Relaxed structures: P3221 SiO2(10-10) on R-3m Sr3V2O8(0001)

2 cells of SiO2(10-10) on 2 of Sr3V2O8(0001), with [0001] along [1-210]; the film is strained by +3.6% and −0.9% in the plane and −0.8% along its normal. The learned potential PET-MAD placed the film on the substrate, for up to three pairs of terminations. DFT then relaxed up to 6 Å on each side of the interface, with the rest of the substrate held and the rest of the film rigid, and the same atoms of each slab alone.

The interface (108 O, 30 Si, 18 Sr and 12 V atoms), relaxed in r2SCAN+rVV10:
168
Lattice="5.5787 0 0 0 9.6626 0 0 0 53.76" pbc="T T F"
Sr 5.482 0.011 6.617
Sr 2.693 4.842 6.617
O 2.416 0.122 6.858
O 5.205 4.954 6.858
O 4.235 2.178 7.046
O 1.445 7.01 7.046
O 1.511 2.726 7.246
O 4.301 7.558 7.246
V 2.739 1.606 7.629
V 5.528 6.438 7.629
O 2.981 4.674 8.896
O 0.191 9.505 8.896
Sr 5.414 3.414 9.034
Sr 2.624 8.245 9.034
O 2.885 1.289 9.302
O 0.095 6.12 9.302
V 5.573 0.002 10.575
V 2.783 4.833 10.575
O 5.508 1.635 11.07
O 1.397 3.992 11.107
O 2.719 6.466 11.07
O 4.187 8.823 11.107
O 4.156 4.078 11.242
O 1.367 8.909 11.242
Sr 2.789 1.61 11.714
Sr 0 6.442 11.714
Sr 0 3.221 13.134
Sr 2.789 8.052 13.134
O 1.395 0.806 13.732
O 4.183 0.806 13.732
O 2.789 3.22 13.732
O 1.394 5.637 13.732
O 4.185 5.637 13.732
O 0 8.051 13.732
V 0 0 14.317
V 2.789 4.831 14.317
O 0 3.221 15.544
O 2.789 8.052 15.544
Sr 2.789 1.61 15.78
Sr 0 6.442 15.78
O 0 0 16.016
O 2.789 4.831 16.016
V 0 3.221 17.243
V 2.789 8.052 17.243
O 2.789 0.001 17.828
O 1.395 2.415 17.828
O 4.183 2.415 17.828
O 0 4.832 17.828
O 1.394 7.247 17.828
O 4.185 7.247 17.828
Sr 0 0 18.426
Sr 2.789 4.831 18.426
Sr 2.789 1.61 19.846
Sr 0 6.442 19.846
O 5.494 1.648 20.318
O 2.787 6.457 20.265
O 3.968 9.033 20.293
O 4.424 4.243 20.38
O 1.626 3.795 20.626
O 1.178 8.671 20.608
V 2.744 8.027 20.94
V 0.052 3.205 21.023
Sr 5.321 0.181 22.453
Sr 3.044 4.995 22.459
O 3.211 7.787 22.525
O 5.253 2.984 22.639
O 2.052 0.943 22.881
O 0.748 5.814 22.915
O 2.554 3.293 24.106
O 0.24 8.17 24.132
V 2.617 1.642 24.335
V 0.134 6.516 24.342
O 4.155 5.913 24.443
O 4.139 0.969 24.478
Sr 2.926 8.214 24.88
Sr 0.07 3.396 25.108
O 1.455 1.201 25.72
O 1.162 5.997 25.752
O 4.091 2.849 26.552
O 4.348 7.687 26.602
O 1.853 4.027 27.225
O 2.135 8.866 27.207
Si 1.467 0.673 27.318
Si 1.377 5.572 27.346
Si 3.109 3.07 27.743
Si 3.333 7.84 27.787
O 0.012 0.597 28.036
O 5.542 5.542 28.13
O 2.468 6.479 28.094
O 2.385 1.673 28.184
O 3.813 3.727 29.057
O 3.92 8.47 29.152
Si 5.038 4.711 29.436
Si 5.096 9.552 29.426
O 0.76 3.921 30.001
O 0.83 8.802 30.003
O 4.487 0.93 30.512
O 4.492 5.754 30.542
O 2.107 1.963 31.165
O 2.103 6.79 31.157
Si 1.449 3.416 31.376
Si 1.457 8.247 31.382
Si 3.311 0.999 31.644
Si 3.311 5.83 31.644
O 2.647 4.379 31.881
O 2.647 9.21 31.881
O 0.248 3.366 32.459
O 0.248 8.197 32.459
O 3.966 1.522 33.023
O 3.966 6.353 33.023
Si 5.169 2.438 33.603
Si 5.169 7.269 33.603
O 0.793 1.521 34.184
O 0.793 6.353 34.184
O 4.514 3.367 34.748
O 4.514 8.199 34.748
O 2.111 4.378 35.325
O 2.111 9.209 35.325
Si 1.449 0.999 35.562
Si 1.449 5.83 35.562
Si 3.311 3.415 35.832
Si 3.311 8.246 35.832
O 2.647 1.963 36.069
O 2.647 6.795 36.069
O 0.248 0.95 36.647
O 0.248 5.781 36.647
O 3.966 3.937 37.211
O 3.966 8.768 37.211
Si 5.169 0.022 37.791
Si 5.169 4.853 37.791
O 0.793 3.937 38.372
O 0.793 8.768 38.372
O 4.514 0.952 38.937
O 4.514 5.783 38.937
O 2.111 1.962 39.513
O 2.111 6.793 39.513
Si 1.449 3.414 39.75
Si 1.449 8.246 39.75
Si 3.311 0.999 40.02
Si 3.311 5.83 40.02
O 2.647 4.379 40.258
O 2.647 9.21 40.258
O 0.248 3.366 40.835
O 0.248 8.197 40.835
O 3.963 1.529 41.399
O 3.963 6.361 41.399
Si 5.173 2.434 41.977
Si 5.173 7.265 41.977
O 0.777 1.51 42.574
O 0.777 6.342 42.574
O 4.551 3.353 43.149
O 4.551 8.184 43.149
O 2.157 4.39 43.606
O 2.157 9.221 43.606
Si 1.482 0.987 43.924
Si 1.482 5.818 43.924
Si 3.311 3.429 44.191
Si 3.311 8.26 44.191
O 2.638 1.988 44.435
O 2.638 6.819 44.435
O 0.329 0.8 45.056
O 0.329 5.631 45.056
O 3.929 4.018 45.567
O 3.929 8.849 45.567
Si 5.41 4.444 46.03
Si 5.41 9.275 46.03
O 0.639 3.772 47.112
O 0.639 8.603 47.112

The strained slab of P3221 SiO2(10-10) alone (60 O and 30 Si atoms), relaxed in r2SCAN+rVV10:
90
Lattice="5.5787 0 0 0 9.6626 0 0 0 34.56" pbc="T T F"
O 4.638 3.171 6.97
O 4.639 7.913 6.993
O 2.511 0.089 7.323
O 2.471 4.93 7.326
Si 3.458 3.64 7.818
Si 3.47 8.439 7.825
Si 1.628 1.165 8.025
Si 1.591 6.014 8.018
O 2.188 2.598 8.166
O 2.171 7.439 8.177
O 0.319 0.883 8.841
O 0.299 5.727 8.856
O 3.854 4.088 9.377
O 3.868 8.913 9.375
Si 5.131 4.825 9.997
Si 5.14 9.658 9.993
O 0.74 3.898 10.584
O 0.747 8.734 10.587
O 4.534 0.964 11.145
O 4.536 5.794 11.152
O 2.12 1.952 11.698
O 2.12 6.783 11.698
Si 1.447 3.402 11.947
Si 1.448 8.232 11.949
Si 3.315 0.987 12.222
Si 3.315 5.818 12.222
O 2.651 4.366 12.459
O 2.651 9.198 12.459
O 0.252 3.353 13.037
O 0.252 8.185 13.037
O 3.97 1.509 13.601
O 3.97 6.34 13.601
Si 5.173 2.425 14.181
Si 5.173 7.256 14.181
O 0.796 1.509 14.762
O 0.796 6.34 14.762
O 4.518 3.355 15.326
O 4.518 8.186 15.326
O 2.115 4.365 15.903
O 2.115 9.197 15.903
Si 1.453 0.986 16.14
Si 1.453 5.818 16.14
Si 3.315 3.402 16.41
Si 3.315 8.234 16.41
O 2.651 1.951 16.647
O 2.651 6.782 16.647
O 0.252 0.938 17.225
O 0.252 5.769 17.225
O 3.97 3.925 17.789
O 3.97 8.756 17.789
Si 5.173 0.01 18.369
Si 5.173 4.841 18.369
O 0.796 3.925 18.95
O 0.796 8.756 18.95
O 4.518 0.939 19.515
O 4.518 5.771 19.515
O 2.115 1.95 20.091
O 2.115 6.781 20.091
Si 1.453 3.402 20.328
Si 1.453 8.233 20.328
Si 3.315 0.987 20.598
Si 3.315 5.818 20.598
O 2.651 4.366 20.836
O 2.651 9.198 20.836
O 0.252 3.353 21.413
O 0.252 8.185 21.413
O 3.967 1.517 21.977
O 3.967 6.348 21.977
Si 5.176 2.421 22.555
Si 5.176 7.253 22.555
O 0.78 1.498 23.152
O 0.78 6.329 23.152
O 4.554 3.34 23.727
O 4.554 8.172 23.727
O 2.161 4.378 24.184
O 2.161 9.209 24.184
Si 1.486 0.974 24.502
Si 1.486 5.805 24.502
Si 3.315 3.416 24.77
Si 3.315 8.248 24.77
O 2.641 1.975 25.013
O 2.641 6.807 25.013
O 0.333 0.788 25.634
O 0.333 5.619 25.634
O 3.933 4.005 26.146
O 3.933 8.837 26.146
Si 5.414 4.432 26.608
Si 5.414 9.263 26.608
O 0.642 3.759 27.69
O 0.642 8.591 27.69

The strained slab of P3221 SiO2(10-10) alone (60 O and 30 Si atoms), relaxed in r2SCAN+rVV10:
90
Lattice="5.5787 0 0 0 9.6626 0 0 0 34.56" pbc="T T F"
O 0.072 9.38 7.47
O 5.558 4.396 7.747
Si 1.047 0.521 8.299
Si 1.008 5.291 8.398
O 2.586 0.166 8.606
O 2.574 4.99 8.609
O 0.65 1.795 9.204
O 0.633 6.645 9.192
O 3.848 2.941 9.796
O 3.85 7.787 9.776
Si 3.223 4.405 9.978
Si 3.212 9.247 9.981
Si 5.033 1.974 10.288
Si 5.02 6.814 10.291
O 4.372 0.529 10.585
O 4.361 5.372 10.593
O 1.95 4.349 11.006
O 1.952 9.183 11.013
O 0.139 2.511 11.647
O 0.135 7.348 11.645
Si 1.338 3.443 12.199
Si 1.337 8.275 12.2
O 2.555 2.547 12.78
O 2.551 7.375 12.78
O 0.692 4.382 13.345
O 0.692 9.213 13.345
O 3.868 0.561 13.922
O 3.868 5.393 13.922
Si 3.206 2.014 14.159
Si 3.206 6.845 14.159
Si 5.068 4.43 14.429
Si 5.068 9.261 14.429
O 4.404 2.978 14.666
O 4.404 7.809 14.666
O 2.005 1.965 15.243
O 2.005 6.796 15.243
O 0.145 0.121 15.808
O 0.145 4.952 15.808
Si 1.348 1.037 16.388
Si 1.348 5.868 16.388
O 2.55 0.121 16.969
O 2.55 4.952 16.969
O 0.692 1.967 17.533
O 0.692 6.798 17.533
O 3.868 2.977 18.11
O 3.868 7.808 18.11
Si 3.206 4.429 18.347
Si 3.206 9.261 18.347
Si 5.068 2.014 18.617
Si 5.068 6.845 18.617
O 4.404 0.562 18.854
O 4.404 5.394 18.854
O 2.005 4.381 19.432
O 2.005 9.212 19.432
O 0.145 2.536 19.996
O 0.145 7.368 19.996
Si 1.348 3.453 20.576
Si 1.348 8.284 20.576
O 2.55 2.536 21.157
O 2.55 7.368 21.157
O 0.692 4.382 21.722
O 0.692 9.213 21.722
O 3.868 0.561 22.299
O 3.868 5.393 22.299
Si 3.206 2.014 22.535
Si 3.206 6.845 22.535
Si 5.073 4.428 22.805
Si 5.073 9.259 22.805
O 4.399 2.98 23.059
O 4.399 7.811 23.059
O 1.99 1.984 23.614
O 1.99 6.815 23.614
O 0.196 0.092 24.172
O 0.196 4.923 24.172
Si 1.373 1.026 24.764
Si 1.373 5.857 24.764
O 2.63 0.291 25.422
O 2.63 5.122 25.422
O 0.609 1.93 25.896
O 0.609 6.762 25.896
O 4.291 3.6 26.579
O 4.291 8.432 26.579
Si 4.883 2.178 26.728
Si 4.883 7.009 26.728
Si 3.034 4.642 26.967
Si 3.034 9.473 26.967
O 4.049 1.087 27.471
O 4.049 5.918 27.471
O 1.879 4.153 27.839
O 1.879 8.984 27.839
